Relaxed point defects in Ta2Nb5Co6 (R-3m)

Each is one defect in a periodic cell, named by the atoms that it adds and removes. Nearby atoms may have rearranged, and its site needn't be the most stable one. Unless it was free, the lattice is the bulk crystal's, which may come from another functional.

Zn in place of one Ta atom (Co24Nb20Ta7Zn, net moment 0.3 μB), relaxed in r2SCAN:
52
Lattice="4.8631 -8.4231 0 5.1052 8.5629 -0.0118 4.933 -2.7673 8.7991" pbc="T T T"
Nb 4.905 -5.6 0.295
Nb 2.465 -1.375 0.295
Nb 7.465 -1.305 0.295
Nb 5.023 2.9 0.473
Co 6.141 -7.685 2.045
Co 7.408 -5.586 2.075
Co 3.706 -3.476 2.064
Co 6.144 -3.441 2.077
Co 8.701 -3.424 2.069
Co 4.956 -1.382 2.077
Co 9.947 -1.304 2.061
Co 3.73 0.785 2.075
Co 6.249 0.824 2.069
Co 8.707 0.843 2.061
Co 7.492 2.893 2.068
Co 6.251 5.042 2.068
Ta 7.454 -1.312 3.047
Ta 4.904 -5.59 3.054
Ta 2.475 -1.381 3.054
Zn 5.017 2.896 3.187
Nb 9.97 0.141 4.347
Nb 7.539 4.352 4.349
Nb 7.347 -6.989 4.429
Nb 7.419 -4.142 4.357
Nb 4.933 -2.768 4.418
Nb 9.912 -2.682 4.423
Nb 4.986 0.073 4.357
Nb 7.496 1.501 4.423
Ta 7.447 -1.316 5.716
Ta 12.423 -1.248 5.708
Ta 9.994 2.96 5.708
Ta 9.876 -5.529 5.802
Co 8.636 -7.681 6.704
Co 7.392 -5.527 6.704
Co 6.206 -3.472 6.695
Co 8.644 -3.438 6.716
Co 11.189 -3.401 6.695
Co 4.959 -1.312 6.695
Co 9.942 -1.234 6.716
Co 6.207 0.782 6.716
Co 8.765 0.804 6.716
Co 11.189 0.845 6.732
Co 7.512 2.968 6.695
Co 8.759 5.057 6.702
Nb 9.874 -5.53 8.521
Nb 7.46 -1.308 8.475
Nb 12.417 -1.241 8.465
Nb 9.997 2.951 8.465
Nb 7.365 -6.978 8.79
Nb 4.932 -2.768 8.775
Nb 9.92 -2.7 8.78
Nb 7.485 1.518 8.78

Zn in place of one Nb atom (Co24Nb19Ta8Zn), relaxed in r2SCAN:
52
Lattice="4.8631 -8.4231 0 5.1052 8.5629 -0.0118 4.933 -2.7673 8.7991" pbc="T T T"
Nb 2.437 -4.208 0.001
Zn 0.005 0.003 0.002
Nb 4.99 0.073 -0.005
Nb 2.558 4.285 -0.005
Nb 4.904 -5.643 0.295
Nb 2.429 -1.355 0.295
Nb 7.529 -1.268 0.28
Nb 5.027 2.902 0.31
Co 6.118 -7.698 2.057
Co 7.397 -5.586 2.078
Co 3.712 -3.472 2.062
Co 6.15 -3.435 2.077
Co 8.69 -3.4 2.057
Co 4.963 -1.38 2.077
Co 9.951 -1.276 2.055
Co 3.724 0.776 2.078
Co 6.264 0.803 2.057
Co 8.733 0.833 2.055
Co 7.518 2.905 2.079
Co 6.275 5.058 2.079
Ta 4.906 -5.588 3.062
Ta 2.477 -1.381 3.062
Ta 7.465 -1.306 3.055
Ta 5.034 2.906 3.064
Nb 7.357 -6.983 4.409
Nb 7.413 -4.137 4.38
Nb 4.941 -2.763 4.413
Nb 9.924 -2.687 4.411
Nb 4.987 0.065 4.38
Nb 9.97 0.141 4.379
Nb 7.498 1.515 4.411
Nb 7.553 4.361 4.381
Ta 9.876 -5.529 5.726
Ta 7.447 -1.316 5.737
Ta 12.435 -1.242 5.729
Ta 10.005 2.966 5.729
Co 8.635 -7.681 6.71
Co 7.392 -5.528 6.71
Co 6.178 -3.454 6.737
Co 8.648 -3.426 6.734
Co 11.187 -3.398 6.712
Co 4.961 -1.346 6.737
Co 9.947 -1.243 6.713
Co 6.22 0.779 6.734
Co 8.76 0.812 6.713
Co 11.198 0.85 6.731
Co 7.514 2.965 6.712
Co 8.793 5.077 6.734
Nb 9.885 -5.524 8.48
Nb 7.382 -1.353 8.512
Nb 12.482 -1.267 8.496
Nb 10.007 3.02 8.496

Zn in place of one Co atom (Co23Nb20Ta8Zn, net moment 1.3 μB), relaxed in r2SCAN:
52
Lattice="4.8631 -8.4231 0 5.1052 8.5629 -0.0118 4.933 -2.7673 8.7991" pbc="T T T"
Nb 2.556 4.284 -0.002
Nb 4.91 -5.588 0.334
Nb 2.459 -1.388 0.325
Nb 7.45 -1.307 0.315
Nb 5.025 2.894 0.315
Zn 6.265 0.809 2.046
Co 6.149 -7.686 2.067
Co 7.387 -5.593 2.075
Co 3.713 -3.467 2.067
Co 6.145 -3.441 2.075
Co 8.695 -3.403 2.062
Co 4.971 -1.385 2.067
Co 9.953 -1.31 2.066
Co 3.717 0.786 2.067
Co 8.719 0.839 2.078
Co 7.517 2.92 2.078
Co 6.274 5.063 2.066
Ta 4.911 -5.588 3.085
Ta 2.487 -1.372 3.072
Ta 7.493 -1.372 3.089
Ta 4.99 2.963 3.089
Nb 7.362 -6.979 4.435
Nb 7.403 -4.149 4.362
Nb 4.932 -2.77 4.435
Nb 9.925 -2.693 4.429
Nb 4.963 0.058 4.393
Nb 9.971 0.142 4.353
Nb 7.54 4.352 4.353
Nb 7.497 1.521 4.476
Ta 9.875 -5.537 5.727
Ta 7.438 -1.314 5.727
Ta 12.42 -1.253 5.71
Ta 9.999 2.965 5.725
Co 8.633 -7.686 6.718
Co 7.389 -5.527 6.712
Co 6.202 -3.472 6.712
Co 8.629 -3.441 6.706
Co 11.192 -3.409 6.7
Co 4.955 -1.315 6.718
Co 9.938 -1.238 6.7
Co 6.204 0.774 6.744
Co 8.758 0.81 6.716
Co 11.191 0.845 6.724
Co 7.512 2.968 6.716
Co 8.759 5.058 6.724
Nb 12.444 -1.239 8.425
Nb 9.872 -5.529 8.466
Nb 7.442 -1.321 8.466
Nb 9.989 2.959 8.466
Nb 9.878 -2.72 8.718
Nb 7.366 -6.976 8.793
Nb 4.936 -2.767 8.793
